Relaxed surfaces of NbPt2 (Immm)

Miller indices refer to the conventional cell with roughly a = 2.8 Å, b = 4.0 Å, c = 8.5 Å. A slab's termination, or an adsorbate's site, needn't be the most stable one. Unless it was free, the lattice is the bulk crystal's, which may come from another functional.

A (110) slab (7 Nb and 14 Pt atoms), relaxed in r2SCAN:
21
Lattice="4.8618 0 0 -2.4309 4.2597 0 0 0 28.5342" pbc="T T F"
Nb 1.227 0 7.386
Pt 3.686 1.372 7.378
Pt 1.255 2.888 7.378
Nb 3.406 0 9.652
Pt 0.888 1.372 9.664
Pt -1.542 2.888 9.664
Nb 1.607 0 11.981
Pt 4.032 1.399 11.979
Pt 1.602 2.86 11.979
Nb 4.858 0 14.267
Pt 2.427 1.4 14.267
Pt -0.004 2.859 14.267
Nb 3.246 0 16.554
Pt 0.821 1.399 16.555
Pt -1.61 2.86 16.555
Nb 1.448 0 18.882
Pt 3.965 1.372 18.871
Pt 1.534 2.888 18.871
Nb 3.627 0 21.148
Pt 1.168 1.372 21.156
Pt -1.263 2.888 21.156

A (001) slab (4 Nb and 8 Pt atoms), relaxed in r2SCAN:
12
Lattice="2.8082 0 0 0 3.9688 0 0 0 30.3599" pbc="T T F"
Pt 0 0 7.444
Nb 1.404 1.984 8.819
Pt 0 0 10.232
Pt 1.404 1.984 11.651
Nb 0 0 13.047
Pt 1.404 1.984 14.447
Pt 0 0 15.913
Nb 1.404 1.984 17.313
Pt 0 0 18.709
Pt 1.404 1.984 20.128
Nb 0 0 21.541
Pt 1.404 1.984 22.916

A (013) slab (7 Nb and 14 Pt atoms), relaxed in r2SCAN:
21
Lattice="2.8082 0 0 1.4041 7.3202 0 0 0 28.6684" pbc="T T F"
Pt 2.808 1.557 7.412
Pt 1.404 4.002 7.357
Nb 2.808 6.418 7.572
Nb 1.404 2.338 9.686
Pt 2.808 4.754 9.724
Pt 1.404 7.231 9.753
Pt 2.808 3.151 11.993
Nb 1.404 5.581 12.023
Pt 1.404 0.704 12.059
Nb 2.808 1.498 14.334
Pt 1.404 3.925 14.344
Pt 2.808 6.391 14.325
Pt 1.404 2.292 16.61
Nb 2.808 4.735 16.646
Pt 1.404 7.166 16.676
Pt 2.808 3.085 18.915
Pt 1.404 5.562 18.944
Nb 1.404 0.658 18.983
Nb 1.404 3.898 21.096
Pt 2.808 1.438 21.256
Pt 2.808 6.314 21.311

A (015) slab (10 Nb and 20 Pt atoms), relaxed in r2SCAN:
30
Lattice="2.8082 0 0 1.4041 10.7977 0 0 0 29.8792" pbc="T T F"
Pt 1.404 9.601 7.443
Nb 2.808 7.304 8.1
Pt 1.404 4.909 8.361
Pt 2.808 2.538 8.91
Nb 1.404 0.137 9.459
Pt 1.404 8.556 10.069
Pt 2.808 6.124 10.53
Nb 1.404 3.755 10.982
Pt 2.808 1.4 11.522
Pt 2.808 9.834 12.114
Nb 1.404 7.424 12.599
Pt 2.808 5.037 13.081
Pt 1.404 2.657 13.645
Nb 2.808 0.298 14.163
Pt 2.808 8.715 14.673
Pt 1.404 6.302 15.207
Nb 2.808 3.921 15.716
Pt 1.404 1.562 16.234
Pt 1.404 9.98 16.798
Nb 2.808 7.592 17.28
Pt 1.404 5.183 17.765
Pt 2.808 2.82 18.357
Nb 1.404 0.465 18.897
Pt 1.404 8.893 19.35
Pt 2.808 6.461 19.81
Nb 1.404 4.082 20.42
Pt 2.808 1.681 20.969
Pt 2.808 10.108 21.518
Nb 1.404 7.713 21.779
Pt 2.808 5.416 22.437
